Relaxed structures from a DFT study of N on Se's site beside a vacancy of Se across the layer in free-standing monolayer 2H-WSe2

They can include metastable forms and reference structures, such as a clean host or a free molecule. Learned potentials proposed many of the starting structures, and made any amorphous part.

A slab (NSe70W36, charge +2, net moment 1 μB), relaxed in r2SCAN+rVV10:
107
Lattice="19.7951 0 0 -9.8975 17.143 0 0 0 19" pbc="T T F"
Se 3.247 1.926 7.827
Se 6.583 1.909 7.83
Se 9.897 1.911 7.835
Se 13.212 1.91 7.83
Se 16.548 1.925 7.826
Se -1.64 4.698 7.821
Se 1.639 4.697 7.821
Se 4.942 4.76 7.849
Se 8.249 4.761 7.836
Se 11.546 4.76 7.836
Se -3.3 7.6 7.83
Se -0.001 7.592 7.842
Se 3.3 7.6 7.831
Se 6.596 7.617 7.834
Se 9.897 7.622 7.836
Se 13.199 7.617 7.834
Se -4.953 10.476 7.835
Se -1.649 10.466 7.831
Se 1.649 10.465 7.831
Se 4.951 10.477 7.835
Se 8.251 10.477 7.835
Se 11.544 10.476 7.835
Se -6.611 13.343 7.834
Se -3.31 13.335 7.831
Se 0 13.336 7.83
Se 3.31 13.335 7.831
Se 6.611 13.343 7.835
Se 9.897 13.343 7.848
Se -8.299 16.229 7.827
Se -4.972 16.206 7.837
Se -1.655 16.195 7.833
Se 1.655 16.194 7.834
Se 4.971 16.206 7.839
Se 8.3 16.23 7.827
Se 14.851 4.76 7.85
N -0.002 1.912 8.992
W 0 0.033 9.505
W 3.256 0.021 9.498
W 6.588 0.009 9.498
W 9.898 0.007 9.498
W 13.206 0.011 9.499
W 16.54 0.021 9.499
W -1.63 2.844 9.5
W 1.628 2.843 9.501
W 4.936 2.849 9.51
W 14.859 2.848 9.51
W 8.236 2.854 9.501
W 11.559 2.853 9.502
W -3.276 5.702 9.509
W 0.001 5.659 9.496
W 3.274 5.7 9.508
W 6.602 5.715 9.504
W 9.898 5.717 9.503
W 13.191 5.716 9.504
W -4.944 8.566 9.501
W -1.659 8.556 9.498
W 1.658 8.556 9.498
W 4.945 8.567 9.501
W 8.243 8.571 9.503
W 11.551 8.57 9.503
W -3.298 11.425 9.497
W 0.001 11.426 9.495
W 3.296 11.426 9.497
W 6.605 11.432 9.501
W 9.898 11.431 9.505
W 13.19 11.433 9.501
W -8.249 14.306 9.51
W -4.961 14.295 9.498
W -1.657 14.285 9.495
W 1.657 14.283 9.495
W 4.961 14.294 9.499
W 8.249 14.308 9.51
Se 3.254 1.914 11.175
Se 6.589 1.903 11.174
Se 9.897 1.907 11.165
Se 13.207 1.904 11.175
Se 16.542 1.913 11.175
Se -1.631 4.711 11.178
Se 1.631 4.71 11.179
Se 4.946 4.763 11.165
Se 8.25 4.759 11.17
Se 11.545 4.759 11.17
Se 14.848 4.763 11.165
Se -3.297 7.608 11.172
Se -0.001 7.592 11.153
Se 3.297 7.608 11.171
Se 6.594 7.619 11.171
Se 9.897 7.622 11.17
Se 13.201 7.62 11.171
Se -4.949 10.478 11.164
Se -1.647 10.468 11.161
Se 1.647 10.467 11.162
Se 4.948 10.478 11.164
Se 8.249 10.476 11.171
Se 11.547 10.476 11.171
Se -6.602 13.341 11.17
Se -3.307 13.335 11.162
Se -0.001 13.335 11.16
Se 3.307 13.335 11.163
Se 6.603 13.34 11.17
Se 9.897 13.337 11.168
Se -8.282 16.228 11.178
Se -4.971 16.205 11.159
Se -1.654 16.192 11.16
Se 1.654 16.191 11.16
Se 4.971 16.206 11.159
Se 8.283 16.229 11.179

A slab (NSe70W36, charge +1), relaxed in r2SCAN+rVV10:
107
Lattice="19.7951 0 0 -9.8975 17.143 0 0 0 19" pbc="T T F"
Se 3.25 1.914 7.826
Se 6.59 1.904 7.83
Se 9.898 1.904 7.84
Se 13.205 1.904 7.83
Se 16.545 1.914 7.826
Se -1.634 4.713 7.826
Se 1.634 4.714 7.827
Se 4.948 4.76 7.837
Se 8.248 4.759 7.831
Se 11.547 4.759 7.831
Se 14.847 4.76 7.836
Se -3.295 7.611 7.83
Se 0 7.592 7.846
Se 3.296 7.611 7.83
Se 6.597 7.619 7.831
Se 9.897 7.618 7.835
Se 13.198 7.619 7.831
Se -4.949 10.475 7.84
Se -1.649 10.469 7.84
Se 1.649 10.469 7.84
Se 4.949 10.475 7.84
Se 8.247 10.476 7.832
Se 11.548 10.476 7.831
Se -6.603 13.339 7.83
Se -3.304 13.336 7.84
Se 0 13.332 7.844
Se 3.304 13.336 7.84
Se 6.603 13.339 7.83
Se 9.898 13.334 7.837
Se -8.281 16.227 7.826
Se -4.971 16.203 7.846
Se -1.655 16.192 7.84
Se 1.655 16.192 7.84
Se 4.971 16.202 7.846
Se 8.281 16.226 7.826
W 0 0.029 9.5
W 3.256 0.024 9.503
W 6.589 0.009 9.503
W 9.898 -0.001 9.504
W 13.206 0.009 9.503
W 16.539 0.024 9.503
W -1.621 2.84 9.499
W 1.623 2.84 9.5
W 4.933 2.845 9.492
W 14.863 2.846 9.491
W 8.239 2.857 9.5
W 11.556 2.857 9.5
W -3.282 5.704 9.491
W 0 5.663 9.503
W 3.282 5.705 9.492
W 6.601 5.715 9.497
W 9.898 5.71 9.498
W 13.194 5.715 9.497
W -1.654 8.557 9.503
W 1.654 8.557 9.503
W 4.945 8.562 9.5
W 8.246 8.572 9.499
W 11.55 8.572 9.498
W 14.85 8.562 9.5
W -3.299 11.427 9.504
W 0 11.421 9.506
W 3.299 11.427 9.504
W 6.604 11.435 9.5
W 9.898 11.424 9.497
W 13.191 11.435 9.5
W -8.247 14.304 9.492
W -4.962 14.288 9.503
W -1.655 14.288 9.506
W 1.655 14.288 9.506
W 4.962 14.288 9.503
W 8.247 14.303 9.492
N 0.001 1.903 10.02
Se 3.243 1.927 11.174
Se 6.585 1.91 11.168
Se 9.898 1.908 11.163
Se 13.211 1.91 11.168
Se 16.553 1.927 11.173
Se -1.642 4.7 11.173
Se 1.642 4.701 11.174
Se 4.943 4.758 11.15
Se 8.247 4.761 11.165
Se 11.548 4.761 11.165
Se 14.852 4.758 11.15
Se -3.298 7.602 11.168
Se 0 7.592 11.16
Se 3.298 7.603 11.168
Se 6.598 7.617 11.165
Se 9.898 7.618 11.162
Se 13.197 7.616 11.165
Se -4.952 10.473 11.163
Se -1.651 10.467 11.169
Se 1.651 10.467 11.169
Se 4.952 10.473 11.163
Se 8.249 10.476 11.165
Se 11.546 10.476 11.165
Se -6.611 13.341 11.168
Se -3.307 13.335 11.169
Se 0 13.332 11.168
Se 3.307 13.336 11.169
Se 6.611 13.341 11.168
Se 9.898 13.338 11.15
Se -8.296 16.226 11.174
Se -4.971 16.203 11.16
Se -1.656 16.195 11.169
Se 1.656 16.195 11.169
Se 4.972 16.203 11.16
Se 8.296 16.226 11.174

A slab (NSe70W36, charge +1, net moment 2 μB), relaxed in r2SCAN+rVV10:
107
Lattice="19.7951 0 0 -9.8975 17.143 0 0 0 19" pbc="T T F"
Se 3.296 1.899 7.791
Se 6.604 1.903 7.822
Se 9.898 1.902 7.824
Se 13.193 1.904 7.824
Se 16.503 1.903 7.796
Se -1.633 4.678 7.845
Se 1.629 4.675 7.845
Se 4.952 4.756 7.829
Se 8.251 4.763 7.822
Se 11.544 4.763 7.823
Se 14.842 4.756 7.833
Se -3.299 7.594 7.83
Se -0.001 7.602 7.824
Se 3.297 7.593 7.828
Se 6.598 7.621 7.822
Se 9.897 7.624 7.82
Se 13.197 7.621 7.824
Se -4.951 10.476 7.824
Se -1.651 10.463 7.828
Se 1.651 10.463 7.828
Se 4.951 10.476 7.823
Se 8.248 10.484 7.818
Se 11.547 10.483 7.819
Se -6.605 13.348 7.818
Se -3.302 13.332 7.826
Se 0 13.328 7.826
Se 3.303 13.333 7.826
Se 6.606 13.35 7.818
Se 9.897 13.352 7.824
Se -4.961 16.196 7.833
Se -1.651 16.187 7.826
Se 1.652 16.188 7.826
Se 4.963 16.198 7.834
Se -8.282 16.255 7.821
Se 8.287 16.259 7.822
W 3.28 0.032 9.493
W 6.598 0.001 9.492
W 13.197 0.002 9.493
W 16.516 0.034 9.495
W 0.004 0.097 9.481
W 1.726 2.787 9.52
W 4.951 2.849 9.487
W 14.844 2.849 9.49
W 18.065 2.8 9.53
W 8.25 2.858 9.489
W 11.545 2.858 9.49
W -0.002 5.707 9.5
W 3.289 5.685 9.495
W 6.603 5.714 9.488
W 9.897 5.719 9.488
W 13.191 5.715 9.49
W 16.505 5.687 9.498
W -1.65 8.55 9.493
W 1.65 8.549 9.492
W -4.947 8.568 9.49
W 4.946 8.568 9.489
W 8.248 8.577 9.486
W 11.546 8.577 9.487
W -6.603 11.44 9.486
W -3.302 11.424 9.49
W 0 11.421 9.49
W 3.302 11.424 9.489
W 6.603 11.44 9.486
W 9.897 11.437 9.482
W -8.248 14.32 9.479
W -4.957 14.286 9.49
W -1.651 14.282 9.491
W 1.652 14.282 9.491
W 4.958 14.287 9.49
W 8.248 14.323 9.48
W 0 17.141 9.491
N -0.004 2.007 9.944
Se 9.897 13.353 11.136
Se -8.3 16.25 11.147
Se 8.3 16.253 11.147
Se 3.308 1.906 11.203
Se 6.604 1.904 11.157
Se 9.897 1.904 11.156
Se 13.19 1.904 11.159
Se 16.486 1.905 11.209
Se -1.624 4.72 11.176
Se 1.622 4.713 11.168
Se 4.956 4.757 11.152
Se 8.251 4.764 11.155
Se 11.542 4.764 11.156
Se 14.838 4.758 11.155
Se -3.302 7.601 11.158
Se 0 7.609 11.164
Se 3.301 7.598 11.155
Se 6.6 7.623 11.152
Se 9.896 7.626 11.153
Se 13.193 7.623 11.154
Se -4.955 10.478 11.153
Se -1.652 10.465 11.153
Se 1.653 10.465 11.152
Se 4.954 10.477 11.152
Se 8.25 10.485 11.15
Se 11.544 10.485 11.151
Se -6.613 13.349 11.153
Se -3.304 13.331 11.155
Se 0 13.327 11.156
Se 3.305 13.331 11.154
Se 6.614 13.349 11.153
Se -4.961 16.194 11.151
Se -1.65 16.187 11.157
Se 1.651 16.187 11.157
Se 4.961 16.195 11.152

A slab (NSe70W36, net moment 1 μB), relaxed in r2SCAN+rVV10:
107
Lattice="19.7951 0 0 -9.8975 17.143 0 0 0 19" pbc="T T F"
Se 3.229 1.897 7.812
Se 6.582 1.899 7.813
Se 9.898 1.904 7.824
Se 13.217 1.909 7.823
Se 16.569 1.931 7.83
Se -1.639 4.737 7.812
Se 1.609 4.702 7.813
Se 4.935 4.753 7.815
Se 8.244 4.757 7.815
Se 11.55 4.76 7.821
Se 14.855 4.76 7.836
Se -3.296 7.616 7.824
Se -0.003 7.6 7.833
Se 3.287 7.606 7.813
Se 6.593 7.616 7.815
Se 9.897 7.617 7.822
Se 13.199 7.619 7.824
Se -4.947 10.476 7.831
Se -1.648 10.472 7.829
Se 1.65 10.472 7.825
Se 4.95 10.475 7.824
Se 8.248 10.478 7.821
Se 11.549 10.477 7.824
Se -6.598 13.335 7.823
Se -3.301 13.335 7.829
Se 0.003 13.333 7.828
Se 3.309 13.338 7.824
Se 6.613 13.346 7.822
Se 9.901 13.34 7.835
Se -8.263 16.211 7.812
Se -4.966 16.195 7.833
Se -1.652 16.191 7.824
Se 1.659 16.194 7.824
Se 4.976 16.205 7.832
Se 8.309 16.238 7.829
W 3.265 0.006 9.493
W 6.591 0.004 9.487
W 9.899 -0.001 9.487
W 13.209 0.008 9.489
W 16.534 0.02 9.495
W 1.564 2.805 9.467
W 4.92 2.84 9.47
W 14.87 2.848 9.493
W -1.633 2.897 9.52
W 8.233 2.854 9.481
W 11.556 2.856 9.486
W -3.284 5.719 9.491
W -0.011 5.68 9.494
W 3.271 5.695 9.47
W 6.592 5.709 9.476
W 9.894 5.708 9.483
W 13.195 5.715 9.489
W -4.945 8.567 9.492
W -1.653 8.565 9.494
W 1.651 8.561 9.487
W 4.94 8.558 9.481
W 8.242 8.569 9.483
W 11.548 8.571 9.488
W -6.6 11.432 9.492
W -3.296 11.429 9.494
W 0.003 11.425 9.491
W 3.3 11.428 9.487
W 6.603 11.435 9.486
W 9.899 11.425 9.489
W -8.235 14.295 9.49
W -4.955 14.284 9.494
W -1.65 14.288 9.491
W 1.657 14.289 9.488
W 4.964 14.29 9.488
W 8.253 14.308 9.492
W -9.853 17.138 9.519
N -0.047 1.877 10.025
Se 3.221 1.924 11.142
Se 6.574 1.909 11.147
Se 9.893 1.907 11.145
Se 1.628 4.682 11.142
Se 4.932 4.75 11.127
Se 8.238 4.758 11.145
Se 14.851 4.76 11.147
Se 3.292 7.593 11.147
Se 6.591 7.611 11.145
Se 9.893 7.615 11.147
Se 4.95 10.469 11.145
Se 9.899 13.336 11.147
Se 4.971 16.202 11.147
Se 13.21 1.909 11.156
Se 16.542 1.907 11.178
Se -1.647 4.742 11.188
Se 11.544 4.759 11.151
Se -3.298 7.617 11.163
Se 0.003 7.601 11.151
Se 13.195 7.618 11.155
Se -4.949 10.475 11.155
Se -1.646 10.473 11.158
Se 1.654 10.469 11.152
Se 8.246 10.473 11.151
Se 11.546 10.474 11.155
Se -6.599 13.334 11.162
Se -3.299 13.336 11.158
Se 0.005 13.335 11.152
Se 3.309 13.336 11.151
Se 6.61 13.341 11.155
Se -8.263 16.201 11.187
Se -4.961 16.2 11.151
Se -1.652 16.196 11.152
Se 1.658 16.196 11.151
Se 8.275 16.227 11.177

A slab (NSe70W36, net moment 1 μB), relaxed in r2SCAN+rVV10:
107
Lattice="19.7951 0 0 -9.8975 17.143 0 0 0 19" pbc="T T F"
Se 3.208 1.911 7.839
Se 6.572 1.905 7.828
Se 9.899 1.905 7.833
Se 13.225 1.905 7.834
Se 16.587 1.911 7.845
Se -1.612 4.678 7.842
Se 1.61 4.679 7.839
Se 4.934 4.752 7.826
Se 8.244 4.757 7.826
Se 11.553 4.756 7.829
Se 14.861 4.751 7.832
Se -3.287 7.593 7.831
Se -0.001 7.582 7.838
Se 3.287 7.594 7.827
Se 6.593 7.616 7.825
Se 9.898 7.618 7.827
Se 13.203 7.614 7.829
Se -4.95 10.474 7.832
Se -1.649 10.465 7.833
Se 1.649 10.466 7.833
Se 4.95 10.475 7.831
Se 8.247 10.482 7.827
Se 11.548 10.481 7.827
Se -3.308 13.338 7.833
Se 0.001 13.333 7.834
Se 3.309 13.339 7.835
Se 9.897 13.349 7.83
Se -6.614 13.354 7.829
Se 6.613 13.356 7.831
Se -4.981 16.208 7.837
Se -1.658 16.194 7.833
Se 1.66 16.195 7.836
Se 4.981 16.209 7.843
Se -8.302 16.263 7.841
Se 8.299 16.263 7.844
W 3.256 0.024 9.506
W 6.581 0.006 9.494
W 9.898 0 9.495
W 13.214 0.006 9.5
W 16.539 0.024 9.512
W 0 0.153 9.511
W -1.514 2.779 9.511
W 1.515 2.779 9.507
W 4.912 2.853 9.489
W 8.235 2.854 9.491
W 11.56 2.854 9.495
W 14.884 2.852 9.496
W -3.277 5.683 9.494
W 0 5.664 9.507
W 3.278 5.683 9.489
W 6.591 5.709 9.488
W 9.898 5.71 9.49
W 13.204 5.709 9.493
W -4.94 8.56 9.493
W -1.647 8.552 9.496
W 1.647 8.552 9.494
W 4.94 8.56 9.49
W 8.245 8.571 9.489
W 11.55 8.571 9.491
W -6.603 11.44 9.492
W -3.301 11.427 9.494
W 0 11.422 9.495
W 3.3 11.427 9.494
W 6.603 11.44 9.492
W 9.897 11.435 9.491
W -8.263 14.317 9.492
W -4.964 14.296 9.495
W -1.655 14.288 9.495
W 1.654 14.288 9.497
W 4.964 14.296 9.499
W 8.263 14.317 9.494
N 0.001 1.903 10.43
Se 4.936 4.753 11.149
Se 3.219 1.924 11.168
Se 6.573 1.909 11.156
Se 9.896 1.907 11.154
Se 13.221 1.909 11.162
Se 16.578 1.924 11.175
Se -1.625 4.682 11.172
Se 1.628 4.681 11.168
Se 8.243 4.759 11.153
Se 11.551 4.759 11.157
Se 14.859 4.754 11.156
Se -3.291 7.594 11.159
Se 0.001 7.593 11.159
Se 3.292 7.593 11.156
Se 6.594 7.614 11.152
Se 9.897 7.618 11.153
Se 13.2 7.615 11.156
Se -4.952 10.474 11.154
Se -1.651 10.466 11.157
Se 1.651 10.465 11.157
Se 4.951 10.472 11.153
Se 8.248 10.479 11.154
Se 11.547 10.479 11.155
Se -3.308 13.336 11.157
Se -0.001 13.332 11.157
Se 3.307 13.335 11.159
Se 6.616 13.349 11.16
Se 9.898 13.345 11.154
Se -6.615 13.351 11.158
Se -8.304 16.248 11.17
Se -4.972 16.203 11.158
Se -1.658 16.195 11.157
Se 1.656 16.195 11.16
Se 4.972 16.202 11.164
Se 8.307 16.248 11.173

A slab (NSe70W36, net moment 3 μB), relaxed in r2SCAN+rVV10:
107
Lattice="19.7951 0 0 -9.8975 17.143 0 0 0 19" pbc="T T F"
Se 3.272 1.908 7.799
Se 6.595 1.905 7.82
Se 9.897 1.904 7.822
Se 13.199 1.904 7.821
Se 16.522 1.905 7.798
Se -1.622 4.685 7.841
Se 1.626 4.69 7.835
Se 4.947 4.757 7.832
Se 8.249 4.764 7.822
Se 11.548 4.764 7.823
Se 14.851 4.755 7.834
Se -3.294 7.596 7.831
Se 0 7.604 7.829
Se 3.295 7.597 7.829
Se 6.598 7.623 7.826
Se 9.899 7.626 7.825
Se 13.199 7.622 7.827
Se -4.95 10.475 7.829
Se -1.651 10.464 7.829
Se 1.65 10.464 7.829
Se 4.95 10.475 7.828
Se 8.25 10.487 7.828
Se 11.546 10.487 7.828
Se -6.608 13.347 7.828
Se -3.303 13.331 7.827
Se -0.001 13.326 7.825
Se 3.301 13.331 7.826
Se 6.605 13.345 7.827
Se 9.897 13.36 7.845
Se -8.282 16.247 7.826
Se -4.959 16.195 7.833
Se -1.652 16.188 7.822
Se 1.651 16.187 7.822
Se 4.959 16.195 7.834
Se 8.277 16.24 7.82
W 3.291 0.03 9.495
W 6.599 0.002 9.489
W 13.194 0.001 9.489
W 16.507 0.028 9.494
W 1.704 2.819 9.522
W 14.849 2.849 9.49
W 18.088 2.808 9.524
W 4.946 2.851 9.489
W 8.246 2.857 9.486
W 11.549 2.857 9.486
W -3.284 5.69 9.498
W 0.004 5.707 9.502
W 3.287 5.691 9.496
W 6.601 5.716 9.489
W 9.898 5.717 9.488
W 13.197 5.715 9.49
W -4.943 8.566 9.493
W -1.649 8.554 9.495
W 1.65 8.555 9.494
W 4.944 8.566 9.491
W 8.248 8.577 9.49
W 11.549 8.577 9.491
W -6.599 11.437 9.493
W -3.299 11.425 9.492
W 0 11.421 9.491
W 3.299 11.425 9.491
W 6.599 11.436 9.492
W 9.898 11.439 9.494
W -8.239 14.319 9.499
W -4.954 14.285 9.493
W -1.65 14.283 9.489
W 1.649 14.282 9.488
W 4.952 14.283 9.492
W 8.236 14.315 9.498
W 0 17.141 9.486
W 9.887 17.134 9.52
N 0.005 1.954 9.868
Se 9.897 1.904 11.149
Se 4.953 16.196 11.149
Se 3.298 1.9 11.2
Se 6.6 1.905 11.155
Se 13.194 1.903 11.155
Se 16.494 1.896 11.202
Se -1.621 4.717 11.175
Se 1.627 4.72 11.178
Se 4.953 4.757 11.152
Se 8.25 4.762 11.152
Se 11.546 4.762 11.152
Se 14.844 4.754 11.153
Se -3.297 7.6 11.159
Se 0.001 7.61 11.165
Se 3.299 7.6 11.158
Se 6.599 7.621 11.154
Se 9.898 7.623 11.153
Se 13.197 7.62 11.155
Se -4.949 10.475 11.156
Se -1.65 10.467 11.155
Se 1.651 10.467 11.155
Se 4.949 10.474 11.154
Se 8.249 10.483 11.156
Se 11.547 10.484 11.157
Se -6.602 13.343 11.162
Se -3.3 13.332 11.155
Se 0 13.329 11.153
Se 3.298 13.331 11.154
Se 6.599 13.341 11.161
Se 9.897 13.355 11.151
Se -8.255 16.239 11.18
Se -4.953 16.197 11.151
Se -1.65 16.189 11.152
Se 1.648 16.189 11.152
Se 8.25 16.231 11.184

A slab (NSe70W36, charge +1), relaxed in HSE06:
107
Lattice="19.7233 0 0 -9.8616 17.0809 0 0 0 19" pbc="T T F"
Se 3.242 1.908 7.83
Se 6.567 1.898 7.834
Se 9.862 1.898 7.843
Se 13.156 1.898 7.833
Se 16.481 1.909 7.829
Se -1.63 4.7 7.829
Se 1.631 4.7 7.83
Se 4.931 4.744 7.841
Se 8.218 4.743 7.835
Se 11.505 4.743 7.834
Se 14.793 4.745 7.84
Se -3.283 7.585 7.834
Se 3.284 7.585 7.834
Se 6.573 7.592 7.835
Se 9.862 7.591 7.838
Se 13.15 7.592 7.835
Se -4.931 10.438 7.843
Se -1.643 10.432 7.844
Se 1.643 10.432 7.844
Se 4.931 10.438 7.843
Se 8.217 10.439 7.835
Se 11.507 10.439 7.835
Se -6.578 13.291 7.834
Se -3.292 13.289 7.844
Se 0 13.285 7.848
Se 3.292 13.288 7.844
Se 6.578 13.291 7.833
Se 9.862 13.285 7.84
Se -1.649 16.134 7.844
Se 1.649 16.134 7.844
Se 4.953 16.145 7.85
Se -8.249 16.165 7.83
Se 8.25 16.165 7.829
Se 0 7.565 7.85
Se -4.953 16.145 7.851
W 0 0.029 9.501
W 3.243 0.025 9.504
W 6.566 0.01 9.503
W 9.862 0 9.504
W 13.158 0.01 9.503
W 16.48 0.025 9.503
W -1.617 2.831 9.5
W 1.618 2.832 9.501
W 4.916 2.837 9.493
W 8.209 2.848 9.5
W 11.514 2.848 9.5
W 14.807 2.837 9.492
W 0 5.643 9.504
W -3.271 5.686 9.492
W 3.271 5.686 9.493
W 6.578 5.695 9.497
W 9.862 5.69 9.498
W 13.146 5.695 9.496
W -4.927 8.532 9.5
W -1.648 8.527 9.503
W 1.648 8.527 9.503
W 4.928 8.532 9.5
W 8.216 8.542 9.498
W 11.508 8.542 9.498
W -6.58 11.394 9.5
W -3.287 11.387 9.504
W 0 11.381 9.506
W 3.287 11.387 9.504
W 6.58 11.394 9.5
W 9.862 11.383 9.497
W -4.944 14.237 9.503
W -1.649 14.237 9.506
W 1.649 14.237 9.506
W 4.944 14.237 9.503
W -8.217 14.251 9.492
W 8.217 14.251 9.492
N 0 1.898 10.014
Se 4.927 4.742 11.148
Se 14.796 4.742 11.147
Se 9.862 13.289 11.147
Se 3.235 1.923 11.171
Se 6.562 1.904 11.165
Se 9.862 1.902 11.159
Se 13.162 1.904 11.164
Se 16.488 1.923 11.17
Se -1.64 4.686 11.17
Se 1.639 4.687 11.171
Se 8.217 4.745 11.162
Se 11.506 4.745 11.162
Se -3.286 7.577 11.165
Se 0 7.565 11.156
Se 3.286 7.577 11.165
Se 6.575 7.59 11.162
Se 9.862 7.591 11.158
Se 13.149 7.59 11.162
Se -4.934 10.436 11.16
Se -1.645 10.43 11.166
Se 1.645 10.43 11.166
Se 4.934 10.436 11.16
Se 8.219 10.439 11.162
Se 11.504 10.438 11.162
Se -6.586 13.292 11.165
Se -3.295 13.288 11.166
Se 0 13.285 11.165
Se 3.295 13.288 11.165
Se 6.586 13.293 11.165
Se -4.953 16.145 11.157
Se -1.65 16.137 11.166
Se 1.65 16.137 11.165
Se 4.954 16.145 11.156
Se -8.266 16.164 11.171
Se 8.266 16.164 11.17

A slab (NSe70W36, net moment 1 μB), relaxed in HSE06:
107
Lattice="19.7233 0 0 -9.8616 17.0809 0 0 0 19" pbc="T T F"
Se 3.22 1.89 7.817
Se 6.559 1.893 7.816
Se 9.862 1.898 7.827
Se 13.168 1.904 7.826
Se 16.504 1.927 7.832
Se -1.636 4.722 7.815
Se 1.605 4.683 7.817
Se 4.918 4.736 7.818
Se 8.215 4.74 7.817
Se 11.508 4.743 7.823
Se 14.8 4.744 7.839
Se -3.285 7.59 7.825
Se -0.003 7.572 7.835
Se 3.276 7.578 7.814
Se 6.57 7.589 7.815
Se 9.861 7.59 7.823
Se 13.151 7.592 7.826
Se -4.929 10.439 7.832
Se -1.642 10.435 7.83
Se 1.644 10.434 7.824
Se 4.932 10.438 7.823
Se 8.219 10.441 7.82
Se 11.508 10.44 7.824
Se -6.573 13.288 7.825
Se -3.289 13.288 7.831
Se 0.002 13.287 7.829
Se 3.297 13.291 7.824
Se 6.59 13.299 7.822
Se 9.867 13.292 7.835
Se -4.948 16.138 7.837
Se -1.647 16.133 7.827
Se 1.653 16.137 7.826
Se 4.958 16.148 7.833
Se -8.231 16.152 7.815
Se 8.28 16.18 7.831
W 0.046 0.004 9.519
W 3.254 0.008 9.495
W 6.567 0.005 9.487
W 9.863 0 9.485
W 13.161 0.009 9.487
W 16.473 0.021 9.493
W 1.558 2.791 9.471
W 4.903 2.832 9.47
W 8.204 2.845 9.48
W 11.513 2.847 9.485
W 14.814 2.84 9.493
W -1.634 2.889 9.524
W -3.273 5.701 9.49
W -0.009 5.66 9.492
W 3.261 5.674 9.469
W 6.569 5.69 9.474
W 9.858 5.689 9.481
W 13.146 5.696 9.488
W -4.928 8.538 9.49
W -1.647 8.535 9.492
W 1.645 8.531 9.484
W 4.922 8.528 9.477
W 8.212 8.539 9.479
W 11.506 8.541 9.485
W -6.576 11.392 9.489
W -3.284 11.389 9.491
W 0.003 11.384 9.488
W 3.289 11.388 9.482
W 6.58 11.394 9.482
W 9.863 11.384 9.485
W -8.205 14.243 9.487
W -4.937 14.233 9.493
W -1.644 14.237 9.489
W 1.652 14.238 9.485
W 4.946 14.239 9.485
W 8.225 14.257 9.489
N -0.052 1.875 10.035
Se 3.213 1.92 11.14
Se 6.551 1.903 11.143
Se 9.857 1.901 11.141
Se 1.624 4.668 11.138
Se 4.915 4.736 11.123
Se 8.209 4.742 11.14
Se 11.502 4.744 11.146
Se 14.795 4.745 11.143
Se 0.004 7.576 11.144
Se 3.281 7.568 11.141
Se 6.568 7.585 11.138
Se 9.856 7.589 11.14
Se 13.147 7.592 11.149
Se -4.931 10.439 11.149
Se 1.649 10.432 11.145
Se 4.933 10.433 11.137
Se 8.216 10.436 11.143
Se 11.504 10.437 11.148
Se 0.006 13.287 11.146
Se 3.298 13.288 11.144
Se 6.587 13.294 11.147
Se 9.864 13.288 11.14
Se -4.942 16.141 11.147
Se -1.646 16.137 11.148
Se 1.652 16.137 11.145
Se 4.953 16.143 11.141
Se 13.16 1.902 11.151
Se 16.475 1.898 11.177
Se -1.643 4.733 11.186
Se -3.287 7.593 11.157
Se -1.64 10.437 11.151
Se -6.575 13.285 11.157
Se -3.286 13.288 11.152
Se -8.234 16.14 11.182
Se 8.245 16.167 11.17

A slab (NSe70W36, net moment 1 μB), relaxed in HSE06:
107
Lattice="19.7233 0 0 -9.8616 17.0809 0 0 0 19" pbc="T T F"
Se 3.198 1.904 7.845
Se 6.548 1.899 7.834
Se 9.862 1.898 7.837
Se 13.176 1.899 7.837
Se 16.525 1.904 7.847
Se -1.605 4.664 7.847
Se 1.605 4.665 7.845
Se 4.917 4.736 7.832
Se 8.213 4.741 7.83
Se 11.511 4.74 7.831
Se 14.807 4.736 7.834
Se -3.275 7.567 7.836
Se 0 7.556 7.845
Se 3.275 7.568 7.834
Se 6.569 7.589 7.83
Se 9.862 7.591 7.83
Se 13.155 7.588 7.831
Se -4.931 10.437 7.837
Se -1.643 10.428 7.84
Se 1.643 10.428 7.84
Se 4.932 10.438 7.837
Se 8.217 10.444 7.831
Se 11.506 10.444 7.831
Se -6.589 13.307 7.835
Se -3.296 13.29 7.839
Se 0 13.285 7.841
Se 3.296 13.291 7.84
Se 6.589 13.308 7.836
Se 9.861 13.301 7.833
Se -4.962 16.15 7.844
Se -1.652 16.136 7.84
Se 1.653 16.136 7.841
Se 4.962 16.15 7.847
Se -8.269 16.205 7.845
Se 8.268 16.205 7.847
W 3.245 0.024 9.509
W 6.558 0.007 9.498
W 9.862 0.001 9.497
W 13.166 0.007 9.5
W 16.478 0.024 9.511
W 0 0.153 9.511
W -1.51 2.77 9.512
W 1.511 2.77 9.51
W 4.894 2.844 9.492
W 8.205 2.845 9.493
W 11.518 2.845 9.494
W 14.829 2.844 9.495
W 0 5.645 9.51
W -3.267 5.663 9.494
W 3.267 5.663 9.492
W 6.568 5.689 9.49
W 9.862 5.691 9.49
W 13.156 5.689 9.492
W -4.923 8.53 9.494
W -1.641 8.522 9.499
W 1.641 8.522 9.498
W 4.923 8.53 9.492
W 8.216 8.541 9.49
W 11.508 8.541 9.49
W -6.579 11.399 9.493
W -3.289 11.386 9.497
W 0 11.381 9.499
W 3.289 11.386 9.497
W 6.58 11.399 9.493
W 9.862 11.395 9.491
W -4.945 14.245 9.498
W -1.648 14.237 9.499
W 1.649 14.237 9.499
W 4.945 14.245 9.5
W -8.234 14.266 9.493
W 8.235 14.266 9.494
N 0.001 1.898 10.431
Se 4.92 4.738 11.149
Se 9.862 7.591 11.149
Se 3.209 1.92 11.167
Se 6.55 1.904 11.155
Se 9.861 1.902 11.152
Se 13.173 1.904 11.157
Se 16.515 1.919 11.17
Se -1.622 4.666 11.169
Se 1.624 4.666 11.168
Se 8.214 4.743 11.151
Se 11.509 4.744 11.152
Se 14.804 4.738 11.152
Se -3.281 7.567 11.156
Se 0 7.566 11.159
Se 3.281 7.567 11.155
Se 6.572 7.588 11.151
Se 13.152 7.589 11.152
Se -4.934 10.436 11.151
Se -1.645 10.429 11.157
Se 1.645 10.429 11.156
Se 4.935 10.436 11.151
Se 8.219 10.442 11.151
Se 11.504 10.442 11.151
Se -6.592 13.303 11.155
Se -3.296 13.288 11.156
Se 0 13.285 11.157
Se 3.296 13.288 11.157
Se 6.593 13.302 11.156
Se 9.862 13.297 11.151
Se -4.953 16.145 11.158
Se -1.651 16.138 11.156
Se 1.651 16.138 11.157
Se 4.953 16.144 11.161
Se -8.276 16.189 11.168
Se 8.277 16.188 11.169
